Relaxed structures from a DFT study of Ni at the coincidence interface of Mo(110) with O-terminated α-quartz SiO2(0001)

They can include metastable forms and reference structures, such as a clean host or a free molecule. Learned potentials proposed many of the starting structures, and made any amorphous part.

A periodic cell (Mo101NiO72Si30), relaxed in r2SCAN with the first 35 atoms held:
204
Lattice="-5.4572 7.7176 0 -11.8239 -5.1451 0 0.0711 -0.8247 23.7967" pbc="T T T"
Mo -11.497 -1.322 0.016
Mo -6.066 6.372 0.036
Mo -10.755 -3.882 0.142
Mo -14.227 -1.244 0.085
Mo -3.311 -1.147 0.101
Mo -9.755 1.146 0.109
Mo -10.728 4.047 0.104
Mo -8.928 -1.288 0.152
Mo -15.163 1.236 0.177
Mo -4.249 1.394 0.173
Mo -5.194 3.97 0.153
Si -12.531 -2.792 21.05
Si -7.523 -2.19 21.165
Si -2.848 -1.933 21.163
Si -14.877 1.474 21.179
Si -10.098 1.715 21.177
Si -5.642 1.717 21.191
O -11.284 -2.181 21.86
O -13.486 1.748 22.001
O -7.02 1.66 22.048
O -8.462 -3.113 22.134
O -4.182 -2.129 22.053
O -1.855 1.932 22.136
O -6.837 -1.115 22.19
O -10.925 0.724 22.181
O -9.459 2.805 22.216
O -1.784 -1.354 22.317
O -4.506 1.902 22.337
O -16.039 1.476 22.351
Mo -13.236 3.101 23.634
Mo -7.103 0.399 23.694
Mo -1.542 0.508 23.728
Mo -12.432 0.595 23.664
Mo -7.851 2.904 23.659
Mo -5.852 -2.061 23.792
Mo -11.586 2.62 2.144
Mo -11.58 -5.105 2.208
Mo -9.722 -2.566 2.226
Mo -13.321 0.015 2.229
Mo -10.665 0.046 2.243
Mo -7.89 -0.004 2.249
Mo -5.203 0.037 2.209
Mo -14.248 2.587 2.199
Mo -8.794 2.593 2.157
Mo -6.121 2.617 2.204
Mo -3.34 2.594 2.226
Mo -9.715 5.157 2.216
Mo -7.018 5.182 2.211
Mo -12.468 -2.542 2.253
Mo -7.018 -2.511 2.251
Mo -2.427 0.028 2.281
Mo -4.252 5.175 2.263
Mo -9.742 1.322 4.441
Mo -10.622 3.88 4.438
Mo -7.914 3.881 4.449
Mo -10.627 -3.839 4.47
Mo -14.271 -1.251 4.477
Mo -11.541 -1.275 4.475
Mo -6.081 -1.273 4.452
Mo -3.365 -1.255 4.465
Mo -8.828 -1.245 4.461
Mo -15.182 1.319 4.457
Mo -12.45 1.322 4.458
Mo -7.006 1.314 4.451
Mo -4.277 1.315 4.467
Mo -1.543 1.314 4.461
Mo -13.351 3.881 4.454
Mo -5.186 3.878 4.466
Mo -6.082 6.441 4.474
Mo -11.539 -5.103 6.679
Mo -9.721 -2.551 6.689
Mo -12.45 -2.541 6.677
Mo -6.999 -2.547 6.678
Mo -13.366 0.017 6.677
Mo -10.632 0.042 6.677
Mo -7.908 0.023 6.672
Mo -5.179 0.03 6.681
Mo -2.447 0.015 6.675
Mo -14.278 2.6 6.693
Mo -11.55 2.602 6.694
Mo -8.817 2.611 6.684
Mo -6.093 2.603 6.686
Mo -3.358 2.599 6.687
Mo -9.728 5.159 6.689
Mo -6.996 5.172 6.691
Mo -4.26 5.167 6.701
Mo -10.624 -3.803 8.926
Mo -14.281 -1.281 8.938
Mo -6.072 -1.281 8.906
Mo -3.37 -1.267 8.926
Mo -11.533 -1.218 8.933
Mo -8.862 -1.236 8.912
Mo -15.18 1.315 8.915
Mo -12.455 1.308 8.891
Mo -9.715 1.32 8.935
Mo -7.019 1.33 8.9
Mo -4.22 1.284 8.897
Mo -1.552 1.284 8.924
Mo -5.165 3.891 8.948
Mo -6.083 6.466 8.886
Mo -13.377 3.886 8.963
Mo -10.625 3.872 8.951
Mo -7.924 3.9 8.956
Ni -12.457 -2.536 10.746
Mo -6.997 5.328 10.945
Mo -11.465 -5.099 11.041
Mo -7.9 -0.019 10.969
Mo -5.188 0.053 10.953
Mo -11.545 2.461 10.951
Mo -7.113 -2.382 11.104
Mo -13.435 0.053 11.067
Mo -5.976 2.425 11.051
Mo -4.301 5.175 11.142
Mo -9.617 -2.511 11.25
Mo -2.241 0.154 11.209
Mo -14.233 2.606 11.154
Mo -3.488 2.573 11.231
Mo -10.84 -0.101 11.255
Mo -8.807 2.755 11.252
Mo -9.769 4.989 11.259
O -4.079 -0.827 12.491
O -10.169 -4.141 12.562
O -14.73 -0.928 12.554
O -8.971 0.809 12.559
O -12.708 2.73 12.704
O -7.202 2.854 12.71
O -5.82 5.077 12.687
O -5.878 -2.792 12.795
O -10.173 -1.38 12.917
O -12.45 0.048 12.904
O -0.628 0.084 12.867
O -2.965 1.388 12.868
Si -3.681 0.197 13.712
Si -11.932 3.722 13.728
Si -6.473 3.964 13.66
Si -11.164 -4.734 13.787
Si -13.576 -0.745 13.754
Si -9.307 -0.271 13.751
O -13.014 -2.143 14.285
O -15.752 1.744 14.327
O -7.999 -0.894 14.472
O -10.742 2.963 14.53
O -5.302 3.236 14.496
O -4.94 0.659 14.606
O -2.643 -0.534 14.695
O -7.522 4.609 14.693
O -7.54 -3.447 14.816
O -10.193 0.416 14.902
O -11.502 -3.936 15.149
O -14.186 -0.08 15.086
Si -5.4 1.948 15.462
Si -7.798 -2.055 15.592
Si -10.527 1.805 15.645
Si -8.067 5.835 15.573
Si -12.504 -2.776 15.672
Si -15.22 1.015 15.657
O -4.086 -2.299 16.045
O -6.902 1.717 15.978
O -4.661 5.509 16.421
O -9.122 -2.183 16.478
O -11.867 1.586 16.487
O -11.684 -1.755 16.619
O -6.566 -1.735 16.566
O -1.913 1.837 16.57
O -14.43 1.953 16.715
O -9.343 2.192 16.668
O -4.486 2.245 16.738
O -7.158 6.151 16.86
Si -5.126 -1.976 17.227
Si -7.871 1.907 17.253
Si -10.335 -1.909 17.495
Si -13.045 1.828 17.546
Si -3.108 2.334 17.547
Si -5.7 6.061 17.531
O -11.57 -5.373 18.049
O -4.704 -0.609 17.963
O -14.736 -1.304 18.082
O -7.788 0.562 18.151
O -7.445 3.166 18.169
O -10.552 4.514 18.279
O -10.104 -0.558 18.356
O -12.791 3.202 18.364
O -10.417 -3.126 18.532
O -13.077 0.607 18.6
O -3.236 1.381 18.837
O -5.789 5.097 18.81
Si -10.954 -4.463 19.221
Si -8.779 -0.167 19.206
Si -13.912 -0.591 19.277
Si -4.079 0.081 19.271
Si -11.526 3.672 19.26
Si -6.688 3.901 19.389
O -8.195 -1.514 19.864
O -10.853 2.365 19.91
O -12.973 -1.697 19.951
O -3.004 -0.873 19.981
O -15.193 2.568 20.034
O -5.657 2.941 20.153
O -12.136 -4.15 20.268
O -5.285 0.413 20.3
O -14.859 0.031 20.436
O -8.988 0.821 20.443
O -6.403 -3.135 20.526
O -7.758 4.429 20.479

A periodic cell (Mo100NiO72Si30, net moment 0.3 μB), relaxed in r2SCAN with the first 35 atoms held:
203
Lattice="-5.4572 7.7176 0 -11.8239 -5.1451 0 0.0711 -0.8247 23.7967" pbc="T T T"
Mo -11.497 -1.322 0.016
Mo -6.066 6.372 0.036
Mo -10.755 -3.882 0.142
Mo -14.227 -1.244 0.085
Mo -3.311 -1.147 0.101
Mo -9.755 1.146 0.109
Mo -10.728 4.047 0.104
Mo -8.928 -1.288 0.152
Mo -15.163 1.236 0.177
Mo -4.249 1.394 0.173
Mo -5.194 3.97 0.153
Si -12.531 -2.792 21.05
Si -7.523 -2.19 21.165
Si -2.848 -1.933 21.163
Si -14.877 1.474 21.179
Si -10.098 1.715 21.177
Si -5.642 1.717 21.191
O -11.284 -2.181 21.86
O -13.486 1.748 22.001
O -7.02 1.66 22.048
O -8.462 -3.113 22.134
O -4.182 -2.129 22.053
O -1.855 1.932 22.136
O -6.837 -1.115 22.19
O -10.925 0.724 22.181
O -9.459 2.805 22.216
O -1.784 -1.354 22.317
O -4.506 1.902 22.337
O -16.039 1.476 22.351
Mo -13.236 3.101 23.634
Mo -7.103 0.399 23.694
Mo -1.542 0.508 23.728
Mo -12.432 0.595 23.664
Mo -7.851 2.904 23.659
Mo -5.852 -2.061 23.792
Mo -11.586 2.62 2.148
Mo -11.582 -5.103 2.21
Mo -9.725 -2.563 2.23
Mo -13.322 0.015 2.232
Mo -10.666 0.047 2.249
Mo -5.206 0.039 2.21
Mo -14.249 2.588 2.203
Mo -8.798 2.594 2.16
Mo -6.124 2.617 2.209
Mo -3.34 2.596 2.229
Mo -9.717 5.158 2.218
Mo -7.02 5.183 2.212
Mo -12.468 -2.542 2.256
Mo -7.021 -2.51 2.257
Mo -7.892 -0.004 2.254
Mo -2.43 0.029 2.286
Mo -4.255 5.176 2.264
Mo -9.745 1.324 4.447
Mo -10.628 3.881 4.448
Mo -10.633 -3.836 4.476
Mo -14.271 -1.255 4.476
Mo -11.545 -1.273 4.489
Mo -6.084 -1.27 4.461
Mo -3.37 -1.253 4.465
Mo -8.837 -1.24 4.473
Mo -15.182 1.318 4.46
Mo -12.45 1.32 4.47
Mo -7.012 1.316 4.456
Mo -4.277 1.312 4.477
Mo -1.546 1.319 4.467
Mo -13.358 3.887 4.455
Mo -7.922 3.883 4.456
Mo -5.188 3.876 4.467
Mo -6.089 6.445 4.479
Mo -11.549 -5.097 6.68
Mo -12.45 -2.535 6.704
Mo -9.725 -2.547 6.712
Mo -7.01 -2.545 6.679
Mo -13.364 0.016 6.683
Mo -10.641 0.037 6.709
Mo -7.926 0.031 6.693
Mo -5.186 0.033 6.684
Mo -2.443 0.027 6.7
Mo -14.284 2.605 6.688
Mo -11.56 2.603 6.702
Mo -8.834 2.606 6.697
Mo -6.101 2.606 6.685
Mo -3.357 2.601 6.698
Mo -9.732 5.168 6.691
Mo -7.003 5.174 6.689
Mo -4.264 5.168 6.693
Mo -10.628 -3.809 8.927
Mo -14.281 -1.265 8.944
Mo -6.089 -1.287 8.909
Mo -3.379 -1.258 8.924
Mo -8.865 -1.222 8.916
Mo -15.186 1.321 8.879
Mo -12.468 1.31 8.874
Mo -7.029 1.326 8.904
Mo -4.231 1.287 8.899
Mo -5.173 3.899 8.933
Mo -6.086 6.46 8.875
Mo -11.558 -1.249 9.037
Mo -9.791 1.349 9.011
Mo -1.518 1.329 9.007
Mo -13.371 3.875 8.975
Mo -10.636 3.9 8.961
Mo -7.936 3.887 8.96
Ni -11.491 2.482 10.892
Mo -6.998 5.315 10.932
Mo -11.483 -5.13 11.03
Mo -7.878 -0.021 10.99
Mo -13.393 0.134 11.013
Mo -5.219 0.051 10.957
Mo -5.985 2.432 11.033
Mo -7.144 -2.395 11.108
Mo -14.232 2.558 11.119
Mo -4.279 5.205 11.118
Mo -9.662 -2.463 11.213
Mo -10.733 -0.065 11.235
Mo -2.296 0.062 11.151
Mo -3.511 2.545 11.207
Mo -8.818 2.76 11.291
Mo -9.796 4.935 11.254
O -10.195 -4.116 12.501
O -14.674 -0.946 12.489
O -4.11 -0.823 12.489
O -12.707 2.763 12.54
O -8.973 0.807 12.59
O -7.209 2.867 12.697
O -5.794 5.059 12.658
O -5.857 -2.812 12.765
O -12.413 0.063 12.828
O -0.628 0.103 12.835
O -2.951 1.382 12.83
O -10.185 -1.388 12.914
Si -11.927 3.665 13.638
Si -6.462 3.968 13.646
Si -13.539 -0.728 13.693
Si -3.674 0.205 13.691
Si -11.164 -4.709 13.754
Si -9.305 -0.301 13.761
O -12.973 -2.111 14.254
O -15.732 1.779 14.286
O -7.989 -0.943 14.448
O -10.758 2.875 14.444
O -5.293 3.232 14.476
O -4.921 0.667 14.602
O -7.527 -3.501 14.746
O -2.635 -0.53 14.673
O -7.501 4.622 14.679
O -10.182 0.362 14.933
O -14.162 -0.044 15.014
O -11.51 -3.934 15.126
Si -5.397 1.952 15.452
Si -12.5 -2.761 15.645
Si -7.785 -2.122 15.551
Si -15.2 1.035 15.611
Si -10.525 1.78 15.619
Si -8.052 5.846 15.559
O -4.063 -2.304 16.043
O -6.901 1.72 15.959
O -9.111 -2.246 16.442
O -4.64 5.526 16.378
O -6.556 -1.8 16.531
O -11.856 1.591 16.48
O -1.928 1.864 16.525
O -11.67 -1.766 16.608
O -9.337 2.204 16.626
O -14.414 1.958 16.684
O -4.499 2.26 16.737
O -7.136 6.167 16.839
Si -5.12 -2 17.215
Si -7.873 1.912 17.232
Si -10.311 -1.932 17.468
Si -13.04 1.828 17.533
Si -3.111 2.335 17.529
Si -5.676 6.058 17.505
O -11.549 -5.384 18.046
O -4.728 -0.627 17.96
O -14.737 -1.31 18.081
O -7.785 0.569 18.135
O -7.453 3.167 18.157
O -10.076 -0.573 18.316
O -10.544 4.494 18.272
O -12.792 3.199 18.358
O -10.404 -3.132 18.524
O -13.081 0.604 18.582
O -3.231 1.359 18.803
O -5.771 5.076 18.77
Si -10.948 -4.463 19.218
Si -8.772 -0.166 19.191
Si -13.912 -0.592 19.272
Si -4.086 0.073 19.258
Si -11.528 3.668 19.256
Si -6.683 3.9 19.373
O -8.192 -1.507 19.864
O -10.867 2.362 19.916
O -12.974 -1.693 19.954
O -3.012 -0.875 19.978
O -15.189 2.574 20.04
O -5.66 2.939 20.148
O -12.136 -4.145 20.257
O -5.284 0.418 20.293
O -14.859 0.035 20.428
O -8.995 0.824 20.425
O -6.403 -3.13 20.517
O -7.746 4.44 20.467

A periodic cell (Mo100NiO72Si30, net moment 0.3 μB), relaxed in r2SCAN with the first 35 atoms held:
203
Lattice="-5.4572 7.7176 0 -11.8239 -5.1451 0 0.0711 -0.8247 23.7967" pbc="T T T"
Mo -11.497 -1.322 0.016
Mo -6.066 6.372 0.036
Mo -10.755 -3.882 0.142
Mo -14.227 -1.244 0.085
Mo -3.311 -1.147 0.101
Mo -9.755 1.146 0.109
Mo -10.728 4.047 0.104
Mo -8.928 -1.288 0.152
Mo -15.163 1.236 0.177
Mo -4.249 1.394 0.173
Mo -5.194 3.97 0.153
Si -12.531 -2.792 21.05
Si -7.523 -2.19 21.165
Si -2.848 -1.933 21.163
Si -14.877 1.474 21.179
Si -10.098 1.715 21.177
Si -5.642 1.717 21.191
O -11.284 -2.181 21.86
O -13.486 1.748 22.001
O -7.02 1.66 22.048
O -8.462 -3.113 22.134
O -4.182 -2.129 22.053
O -1.855 1.932 22.136
O -6.837 -1.115 22.19
O -10.925 0.724 22.181
O -9.459 2.805 22.216
O -1.784 -1.354 22.317
O -4.506 1.902 22.337
O -16.039 1.476 22.351
Mo -13.236 3.101 23.634
Mo -7.103 0.399 23.694
Mo -1.542 0.508 23.728
Mo -12.432 0.595 23.664
Mo -7.851 2.904 23.659
Mo -5.852 -2.061 23.792
Mo -11.583 2.621 2.145
Mo -11.58 -5.105 2.21
Mo -9.722 -2.567 2.229
Mo -13.319 0.014 2.231
Mo -10.662 0.046 2.247
Mo -5.2 0.036 2.213
Mo -14.244 2.585 2.201
Mo -8.791 2.591 2.159
Mo -6.117 2.617 2.208
Mo -3.336 2.592 2.228
Mo -9.71 5.156 2.217
Mo -7.016 5.183 2.213
Mo -12.468 -2.542 2.254
Mo -7.015 -2.511 2.256
Mo -7.886 -0.005 2.25
Mo -2.425 0.027 2.286
Mo -4.251 5.174 2.266
Mo -9.738 1.319 4.442
Mo -10.615 3.876 4.443
Mo -10.624 -3.835 4.466
Mo -14.264 -1.255 4.482
Mo -11.538 -1.282 4.481
Mo -6.075 -1.275 4.454
Mo -3.361 -1.26 4.469
Mo -8.828 -1.244 4.468
Mo -15.181 1.32 4.458
Mo -12.442 1.316 4.463
Mo -7.002 1.311 4.459
Mo -4.268 1.308 4.477
Mo -1.539 1.31 4.473
Mo -13.349 3.882 4.456
Mo -7.908 3.88 4.457
Mo -5.177 3.872 4.464
Mo -6.081 6.443 4.483
Mo -11.541 -5.105 6.684
Mo -9.721 -2.554 6.7
Mo -6.989 -2.551 6.676
Mo -12.448 -2.548 6.701
Mo -13.356 0.009 6.678
Mo -10.636 0.027 6.704
Mo -7.902 0.018 6.674
Mo -5.159 0.021 6.699
Mo -2.437 0.019 6.702
Mo -14.272 2.598 6.683
Mo -11.542 2.598 6.694
Mo -8.815 2.6 6.686
Mo -6.08 2.596 6.682
Mo -3.354 2.596 6.704
Mo -9.712 5.163 6.697
Mo -6.985 5.167 6.696
Mo -4.254 5.16 6.691
Mo -10.62 -3.818 8.929
Mo -14.274 -1.275 8.934
Mo -6.063 -1.279 8.909
Mo -8.849 -1.242 8.914
Mo -15.175 1.311 8.877
Mo -12.453 1.312 8.882
Mo -9.706 1.302 8.932
Mo -7.001 1.333 8.901
Mo -4.217 1.268 8.896
Mo -13.367 3.877 8.948
Mo -7.913 3.86 8.949
Mo -6.068 6.468 8.862
Mo -11.568 -1.266 9.023
Mo -3.29 -1.304 8.995
Mo -1.529 1.312 9.017
Mo -10.612 3.882 8.956
Mo -5.169 3.903 8.951
Mo -11.541 2.47 10.938
Ni -7.071 5.282 10.86
Mo -11.511 -5.167 10.983
Mo -7.87 -0.025 10.973
Mo -5.205 0.053 10.967
Mo -7.099 -2.393 11.085
Mo -13.425 0.087 11.055
Mo -5.946 2.436 11.053
Mo -14.249 2.585 11.136
Mo -4.289 5.237 11.088
Mo -9.595 -2.495 11.227
Mo -10.776 -0.007 11.191
Mo -2.339 0.113 11.179
Mo -3.44 2.527 11.18
Mo -8.774 2.806 11.234
Mo -9.745 4.992 11.29
O -10.231 -4.132 12.514
O -14.707 -0.96 12.49
O -4.069 -0.824 12.524
O -5.831 5.023 12.47
O -8.943 0.789 12.559
O -12.727 2.745 12.676
O -7.225 2.847 12.689
O -5.862 -2.811 12.78
O -0.665 0.023 12.8
O -2.939 1.403 12.844
O -10.183 -1.387 12.875
O -12.445 0.013 12.86
Si -6.512 4.037 13.549
Si -11.209 -4.754 13.73
Si -13.578 -0.762 13.717
Si -9.316 -0.296 13.732
Si -3.707 0.258 13.706
Si -11.93 3.708 13.713
O -13.031 -2.151 14.278
O -15.792 1.725 14.276
O -8.015 -0.92 14.465
O -5.008 0.774 14.501
O -10.748 2.932 14.507
O -5.374 3.359 14.479
O -7.567 4.775 14.506
O -7.534 -3.462 14.804
O -2.718 -0.406 14.78
O -10.207 0.389 14.883
O -14.191 -0.066 15.03
O -11.546 -3.971 15.102
Si -5.434 2.04 15.409
Si -8.082 5.892 15.536
Si -7.794 -2.074 15.585
Si -15.224 1.025 15.611
Si -10.536 1.779 15.627
Si -12.507 -2.791 15.655
O -4.069 -2.317 16.038
O -6.913 1.772 15.97
O -4.635 5.509 16.41
O -9.101 -2.214 16.492
O -6.55 -1.747 16.54
O -11.874 1.569 16.473
O -11.658 -1.775 16.58
O -1.898 1.841 16.585
O -14.427 1.969 16.66
O -9.357 2.171 16.654
O -4.467 2.28 16.658
O -7.133 6.124 16.807
Si -5.119 -2.001 17.216
Si -7.885 1.905 17.246
Si -10.329 -1.924 17.485
Si -13.06 1.824 17.52
Si -3.121 2.337 17.522
Si -5.69 6.047 17.509
O -11.577 -5.388 18.048
O -4.709 -0.639 17.966
O -14.755 -1.311 18.084
O -7.792 0.548 18.128
O -7.477 3.153 18.185
O -10.107 -0.569 18.344
O -10.557 4.483 18.259
O -12.802 3.192 18.35
O -10.431 -3.136 18.526
O -13.106 0.603 18.573
O -3.278 1.376 18.802
O -5.797 5.076 18.78
Si -10.964 -4.471 19.219
Si -8.783 -0.169 19.195
Si -13.923 -0.596 19.272
Si -4.093 0.071 19.266
Si -11.538 3.661 19.25
Si -6.696 3.893 19.384
O -12.977 -1.697 19.949
O -8.207 -1.509 19.871
O -10.877 2.359 19.92
O -3.006 -0.865 19.985
O -15.199 2.566 20.034
O -5.66 2.94 20.151
O -12.144 -4.152 20.266
O -5.293 0.411 20.299
O -14.86 0.031 20.437
O -8.99 0.835 20.421
O -6.407 -3.126 20.505
O -7.756 4.434 20.478

A periodic cell (Mo100NiO72Si30), relaxed in r2SCAN with the first 35 atoms held:
203
Lattice="-5.4572 7.7176 0 -11.8239 -5.1451 0 0.0711 -0.8247 23.7967" pbc="T T T"
Mo -11.497 -1.322 0.016
Mo -6.066 6.372 0.036
Mo -10.755 -3.882 0.142
Mo -14.227 -1.244 0.085
Mo -3.311 -1.147 0.101
Mo -9.755 1.146 0.109
Mo -10.728 4.047 0.104
Mo -8.928 -1.288 0.152
Mo -15.163 1.236 0.177
Mo -4.249 1.394 0.173
Mo -5.194 3.97 0.153
Si -12.531 -2.792 21.05
Si -7.523 -2.19 21.165
Si -2.848 -1.933 21.163
Si -14.877 1.474 21.179
Si -10.098 1.715 21.177
Si -5.642 1.717 21.191
O -11.284 -2.181 21.86
O -13.486 1.748 22.001
O -7.02 1.66 22.048
O -8.462 -3.113 22.134
O -4.182 -2.129 22.053
O -1.855 1.932 22.136
O -6.837 -1.115 22.19
O -10.925 0.724 22.181
O -9.459 2.805 22.216
O -1.784 -1.354 22.317
O -4.506 1.902 22.337
O -16.039 1.476 22.351
Mo -13.236 3.101 23.634
Mo -7.103 0.399 23.694
Mo -1.542 0.508 23.728
Mo -12.432 0.595 23.664
Mo -7.851 2.904 23.659
Mo -5.852 -2.061 23.792
Mo -11.591 2.617 2.149
Mo -11.583 -5.108 2.216
Mo -9.729 -2.569 2.232
Mo -13.325 0.012 2.237
Mo -10.671 0.043 2.247
Mo -5.206 0.034 2.209
Mo -14.252 2.585 2.205
Mo -8.797 2.589 2.159
Mo -6.122 2.615 2.208
Mo -3.34 2.591 2.228
Mo -9.717 5.155 2.217
Mo -7.02 5.179 2.213
Mo -12.471 -2.545 2.263
Mo -7.023 -2.515 2.254
Mo -7.895 -0.009 2.252
Mo -2.429 0.026 2.287
Mo -4.255 5.174 2.268
Mo -9.749 1.315 4.447
Mo -10.632 3.87 4.441
Mo -10.635 -3.841 4.484
Mo -14.278 -1.256 4.49
Mo -11.55 -1.281 4.494
Mo -6.088 -1.28 4.454
Mo -3.372 -1.263 4.465
Mo -8.84 -1.247 4.47
Mo -15.19 1.312 4.472
Mo -12.458 1.312 4.471
Mo -7.01 1.31 4.454
Mo -4.276 1.305 4.477
Mo -1.548 1.31 4.473
Mo -13.366 3.878 4.465
Mo -7.92 3.874 4.451
Mo -5.187 3.869 4.469
Mo -6.087 6.441 4.486
Mo -11.554 -5.106 6.709
Mo -9.742 -2.558 6.718
Mo -7.016 -2.56 6.679
Mo -12.46 -2.547 6.704
Mo -13.382 0.011 6.709
Mo -10.659 0.024 6.708
Mo -7.922 0.006 6.679
Mo -5.186 0.024 6.682
Mo -2.439 0.015 6.699
Mo -14.299 2.591 6.707
Mo -11.569 2.592 6.698
Mo -8.829 2.593 6.683
Mo -6.099 2.59 6.685
Mo -3.36 2.587 6.707
Mo -9.737 5.154 6.689
Mo -7.009 5.153 6.68
Mo -4.273 5.161 6.714
Mo -14.289 -1.287 8.942
Mo -6.082 -1.297 8.906
Mo -3.382 -1.273 8.916
Mo -8.865 -1.227 8.922
Mo -12.493 1.31 8.898
Mo -9.739 1.301 8.93
Mo -7.025 1.326 8.905
Mo -4.216 1.261 8.907
Mo -10.642 3.865 8.937
Mo -6.127 6.417 8.887
Mo -10.618 -3.793 8.975
Mo -11.571 -1.275 9.041
Mo -15.239 1.322 8.964
Mo -1.513 1.289 9.002
Mo -13.401 3.876 8.975
Mo -7.943 3.885 8.954
Mo -5.183 3.876 8.961
Ni -11.46 -5.282 10.784
Mo -11.557 2.476 10.942
Mo -7.874 -0.009 10.97
Mo -5.204 0.022 10.963
Mo -5.969 2.412 11.044
Mo -7.031 5.33 10.983
Mo -7.104 -2.404 11.097
Mo -13.448 0.094 11.051
Mo -4.296 5.067 11.123
Mo -10.832 -0.019 11.214
Mo -2.14 0.095 11.197
Mo -3.508 2.539 11.229
Mo -14.271 2.636 11.242
Mo -8.829 2.727 11.233
Mo -9.772 4.998 11.241
Mo -9.591 -2.536 11.266
O -14.686 -0.979 12.517
O -4.1 -0.84 12.494
O -0.438 0.212 12.537
O -8.875 0.83 12.592
O -12.696 2.727 12.706
O -7.19 2.94 12.658
O -5.796 5.145 12.689
O -9.86 -3.952 12.761
O -5.869 -2.806 12.79
O -10.197 -1.308 12.838
O -2.892 1.356 12.832
O -12.445 0.037 12.852
Si -11.067 -4.688 13.607
Si -6.439 4.002 13.647
Si -13.556 -0.753 13.729
Si -9.296 -0.275 13.73
Si -3.633 0.186 13.685
Si -11.895 3.703 13.732
O -15.764 1.716 14.196
O -12.994 -2.137 14.268
O -8.016 -0.963 14.44
O -5.275 3.222 14.445
O -10.689 2.932 14.497
O -2.568 -0.562 14.629
O -4.866 0.664 14.605
O -7.476 4.596 14.718
O -7.467 -3.485 14.856
O -10.178 0.391 14.897
O -11.555 -4.019 15.019
O -14.182 -0.061 15.036
Si -5.365 1.952 15.44
Si -12.481 -2.841 15.616
Si -7.773 -2.084 15.589
Si -15.225 1.055 15.561
Si -10.499 1.789 15.632
Si -8.033 5.842 15.564
O -4.063 -2.271 16.025
O -6.864 1.703 15.963
O -4.654 5.555 16.36
O -9.079 -2.234 16.495
O -6.541 -1.702 16.542
O -11.846 1.594 16.468
O -1.899 1.811 16.535
O -11.64 -1.839 16.57
O -14.417 1.983 16.625
O -9.31 2.175 16.648
O -4.464 2.275 16.716
O -7.148 6.177 16.861
Si -5.11 -1.973 17.211
Si -7.839 1.893 17.237
Si -10.312 -1.938 17.48
Si -13.053 1.838 17.495
Si -3.08 2.327 17.52
Si -5.675 6.072 17.503
O -11.544 -5.372 18.048
O -4.689 -0.617 17.966
O -14.708 -1.315 18.063
O -7.772 0.551 18.143
O -7.421 3.153 18.157
O -10.554 4.501 18.247
O -10.093 -0.566 18.316
O -12.796 3.201 18.337
O -10.407 -3.119 18.555
O -13.099 0.619 18.554
O -3.224 1.378 18.813
O -5.757 5.08 18.764
Si -10.949 -4.459 19.228
Si -8.781 -0.169 19.189
Si -11.533 3.671 19.239
Si -13.904 -0.586 19.26
Si -4.07 0.088 19.267
Si -6.669 3.905 19.37
O -8.214 -1.508 19.876
O -10.87 2.372 19.919
O -12.965 -1.683 19.957
O -2.999 -0.855 19.997
O -15.19 2.579 20.048
O -5.653 2.952 20.163
O -12.142 -4.15 20.265
O -5.282 0.423 20.29
O -14.852 0.039 20.42
O -8.997 0.832 20.418
O -6.407 -3.119 20.497
O -7.746 4.448 20.451
